Relaxed crystal structures

Ge5Te6 (C2/m), no spin, relaxed in r2SCAN+D4:
{"group": "C2/m", "cell": {"a": 7.106, "b": 12.488, "c": 7.117, "beta": 109.84}, "sites": [["Ge", "4g", 0, 0.1574, 0], ["Ge", "2c", 0, 0, 0.5], ["Ge", "4h", 0, 0.6838, 0.5], ["Te", "4i", 0.2512, 0, 0.2521], ["Te", "8j", 0.2453, 0.3349, 0.2456]]}
